Relaxed structures: Fm-3m NaBr(100) on P63/mmc Na3P(0001)

6 cells of NaBr(100) on 5 of Na3P(0001), with [01-1] along [1-100]; the film is strained by +1.9% and −2.0% in the plane and +0.2% along its normal. The learned potential PET-MAD placed the film on the substrate, for up to three pairs of terminations. DFT then relaxed up to 6 Å on each side of the interface, with the rest of the substrate held and the rest of the film rigid, and the same atoms of each slab alone.

The interface (42 Br, 132 Na and 30 P atoms), relaxed in r2SCAN+rVV10:
204
Lattice="0 8.4854 0 -12.2477 -4.2427 0 0 0 60.48" pbc="T T F"
Na -9.797 -2.825 7.736
Na -7.347 1.418 7.736
Na -2.448 1.418 7.736
Na -4.898 5.66 7.736
Na 0.001 5.66 7.736
P -7.35 -1.414 9.153
Na -9.797 0 9.22
Na -4.899 0 9.22
Na 0.001 0 9.22
P -9.8 2.829 9.153
P -4.901 2.829 9.153
P -0.002 2.829 9.153
Na -7.348 4.243 9.22
Na -2.449 4.243 9.22
P -2.451 7.072 9.153
Na -9.805 -2.831 10.667
Na -7.356 1.411 10.667
Na -2.457 1.411 10.667
Na -4.906 5.654 10.667
Na -0.007 5.654 10.667
Na -7.36 -1.415 12.057
Na -9.81 2.828 12.057
Na -4.911 2.828 12.057
Na -0.012 2.828 12.057
Na -2.461 7.071 12.057
P -9.798 -2.829 13.53
Na -9.798 0 13.53
Na -4.899 0 13.53
Na 0 0 13.53
P -7.349 1.414 13.53
P -2.45 1.414 13.53
Na -7.349 4.243 13.53
Na -2.45 4.243 13.53
P -4.899 5.657 13.53
P 0 5.657 13.53
Na -7.349 -1.414 15.001
Na -9.798 2.829 15.001
Na -4.899 2.829 15.001
Na 0 2.829 15.001
Na -2.45 7.071 15.001
Na -9.798 -2.829 16.426
Na -7.349 1.414 16.426
Na -2.45 1.414 16.426
Na -4.899 5.657 16.426
Na 0 5.657 16.426
P -7.349 -1.414 17.898
Na -9.798 0 17.898
Na -4.899 0 17.898
Na 0 0 17.898
P -9.798 2.829 17.898
P -4.899 2.829 17.898
P 0 2.829 17.898
Na -7.349 4.243 17.898
Na -2.45 4.243 17.898
P -2.45 7.071 17.898
Na -9.798 -2.829 19.369
Na -7.349 1.414 19.369
Na -2.45 1.414 19.369
Na -4.899 5.657 19.369
Na 0 5.657 19.369
Na -7.349 -1.414 20.794
Na -9.798 2.829 20.794
Na -4.899 2.829 20.794
Na 0 2.829 20.794
Na -2.45 7.071 20.794
P -9.798 -2.829 22.265
Na -9.798 0 22.265
Na -4.899 0 22.265
Na 0 0 22.265
P -7.349 1.414 22.265
P -2.45 1.414 22.265
Na -7.349 4.243 22.265
Na -2.45 4.243 22.265
P -4.899 5.657 22.265
P 0 5.657 22.265
Na -7.349 -1.414 23.736
Na -9.798 2.829 23.736
Na -4.899 2.829 23.736
Na 0 2.829 23.736
Na -2.45 7.071 23.736
Na -9.798 -2.829 25.161
Na -7.349 1.414 25.161
Na -2.45 1.414 25.161
Na -4.899 5.657 25.161
Na 0 5.657 25.161
P -7.349 -1.414 26.632
Na -9.798 0 26.632
Na -4.899 0 26.632
Na 0 0 26.632
P -9.798 2.829 26.632
P -4.899 2.829 26.632
P 0 2.829 26.632
Na -7.349 4.243 26.632
Na -2.45 4.243 26.632
P -2.45 7.071 26.632
Na -7.262 1.333 28.115
Na -2.514 1.307 28.108
Na -4.929 5.683 28.127
Na -9.96 -2.708 28.157
Na -12.076 1.536 28.184
Na -7.412 -1.62 29.512
Na -4.853 2.997 29.538
Na -9.389 3.051 29.474
Na -0.391 3.061 29.488
Na -2.434 6.78 29.518
Na -12.246 -4.162 30.707
Na -4.896 0.031 30.683
Na -9.815 0.097 30.825
P -2.459 1.479 30.932
P -9.718 -2.803 31.048
P -7.343 1.47 30.955
P -4.888 5.714 31.141
P -0.091 5.688 31.146
Na -7.298 4.265 31.492
Na -2.492 4.239 31.574
Na -11.948 -1.413 32.338
Na -7.292 -1.078 32.312
Na -10.098 2.954 32.327
Na -2.464 7.451 32.291
Na -4.933 2.631 32.416
Na -4.803 5.598 34.226
Na -0.577 5.537 34.489
Br -6.752 3.389 34.827
Br -2.785 3.394 34.779
Na -8.939 -2.971 34.854
Br -10.937 -0.864 34.996
Br -10.871 3.382 35.041
Br -6.812 -0.884 35.08
Br -2.727 -0.914 35.076
Na -8.764 1.249 35.07
Na -0.792 1.23 35.14
Na -4.741 1.173 35.255
Br -8.881 -2.978 37.894
Br -8.816 1.276 37.945
Na -6.796 3.449 37.916
Na -2.736 3.472 37.896
Br -4.779 5.512 37.929
Br -0.666 5.507 37.894
Na -6.806 -0.902 38.013
Na -2.728 -0.923 38.012
Na -10.905 -0.837 37.97
Br -4.76 1.284 38.014
Br -0.724 1.279 37.97
Na -10.905 3.376 37.99
Na -8.854 -2.972 40.903
Br -10.895 -0.851 40.903
Br -6.813 -0.851 40.903
Br -2.73 -0.851 40.903
Na -8.854 1.27 40.903
Na -4.771 1.27 40.903
Na -0.689 1.27 40.903
Br -10.895 3.392 40.903
Br -6.813 3.392 40.903
Br -2.73 3.392 40.903
Na -4.771 5.513 40.903
Na -0.689 5.513 40.903
Br -8.854 -2.972 43.855
Na -10.895 -0.851 43.855
Na -6.813 -0.851 43.855
Na -2.73 -0.851 43.855
Br -8.854 1.27 43.855
Br -4.771 1.27 43.855
Br -0.689 1.27 43.855
Na -10.895 3.392 43.855
Na -6.813 3.392 43.855
Na -2.73 3.392 43.855
Br -4.771 5.513 43.855
Br -0.689 5.513 43.855
Na -8.854 -2.972 46.807
Br -10.895 -0.851 46.807
Br -6.813 -0.851 46.807
Br -2.73 -0.851 46.807
Na -8.854 1.27 46.807
Na -4.771 1.27 46.807
Na -0.689 1.27 46.807
Br -10.895 3.392 46.807
Br -6.813 3.392 46.807
Br -2.73 3.392 46.807
Na -4.771 5.513 46.807
Na -0.689 5.513 46.807
Br -8.854 -2.975 49.741
Br -8.854 1.267 49.741
Br -4.771 1.267 49.741
Br -0.689 1.267 49.741
Br -4.771 5.51 49.741
Br -0.689 5.51 49.741
Na -10.887 -0.848 49.779
Na -6.804 -0.849 49.779
Na -2.721 -0.849 49.779
Na -10.887 3.394 49.779
Na -6.804 3.394 49.779
Na -2.721 3.394 49.779
Na -8.851 -2.975 52.641
Na -8.851 1.268 52.641
Na -4.768 1.268 52.641
Na -0.685 1.268 52.641
Na -4.768 5.511 52.641
Na -0.685 5.51 52.641
Br -10.893 -0.856 52.771
Br -6.811 -0.856 52.771
Br -2.728 -0.856 52.771
Br -10.893 3.387 52.771
Br -6.811 3.387 52.771
Br -2.728 3.387 52.771

The strained slab of Fm-3m NaBr(100) alone (42 Br and 42 Na atoms), relaxed in r2SCAN+rVV10:
84
Lattice="0 8.4854 0 -12.2477 -4.2427 0 0 0 32" pbc="T T F"
Br -10.892 -0.847 7.087
Br -6.806 -0.843 7.092
Br -2.726 -0.846 7.083
Br -10.89 3.399 7.09
Br -6.807 3.4 7.092
Br -2.727 3.395 7.09
Na -8.845 -2.962 7.222
Na -8.848 1.271 7.223
Na -4.763 1.278 7.22
Na -0.679 1.264 7.222
Na -4.762 5.521 7.222
Na -0.683 5.515 7.216
Br -8.854 -2.965 10.112
Na -10.898 -0.846 10.07
Na -6.813 -0.842 10.07
Na -2.733 -0.84 10.077
Br -8.854 1.274 10.115
Br -4.77 1.278 10.114
Br -0.688 1.271 10.113
Na -10.892 3.396 10.071
Na -6.815 3.398 10.069
Na -2.725 3.394 10.068
Br -4.772 5.524 10.119
Br -0.689 5.517 10.11
Na -8.855 -2.959 13.048
Br -10.896 -0.838 13.048
Br -6.813 -0.838 13.048
Br -2.731 -0.838 13.048
Na -8.855 1.283 13.048
Na -4.772 1.283 13.048
Na -0.689 1.283 13.048
Br -10.896 3.405 13.048
Br -6.813 3.405 13.048
Br -2.731 3.405 13.048
Na -4.772 5.526 13.048
Na -0.689 5.526 13.048
Br -8.855 -2.959 16
Na -10.896 -0.838 16
Na -6.813 -0.838 16
Na -2.731 -0.838 16
Br -8.855 1.283 16
Br -4.772 1.283 16
Br -0.689 1.283 16
Na -10.896 3.405 16
Na -6.813 3.405 16
Na -2.731 3.405 16
Br -4.772 5.526 16
Br -0.689 5.526 16
Na -8.855 -2.959 18.952
Br -10.896 -0.838 18.952
Br -6.813 -0.838 18.952
Br -2.731 -0.838 18.952
Na -8.855 1.283 18.952
Na -4.772 1.283 18.952
Na -0.689 1.283 18.952
Br -10.896 3.405 18.952
Br -6.813 3.405 18.952
Br -2.731 3.405 18.952
Na -4.772 5.526 18.952
Na -0.689 5.526 18.952
Br -8.854 -2.962 21.886
Na -10.887 -0.836 21.924
Na -6.804 -0.836 21.924
Na -2.722 -0.836 21.924
Br -8.854 1.28 21.886
Br -4.772 1.28 21.886
Br -0.689 1.28 21.886
Na -10.887 3.407 21.924
Na -6.804 3.407 21.924
Na -2.722 3.407 21.924
Br -4.772 5.523 21.886
Br -0.689 5.523 21.886
Na -8.851 -2.962 24.786
Na -8.851 1.281 24.786
Na -4.769 1.281 24.786
Na -0.686 1.281 24.786
Na -4.769 5.523 24.786
Na -0.686 5.523 24.786
Br -10.894 -0.843 24.916
Br -6.811 -0.843 24.916
Br -2.729 -0.843 24.916
Br -10.894 3.4 24.916
Br -6.811 3.4 24.916
Br -2.729 3.4 24.916
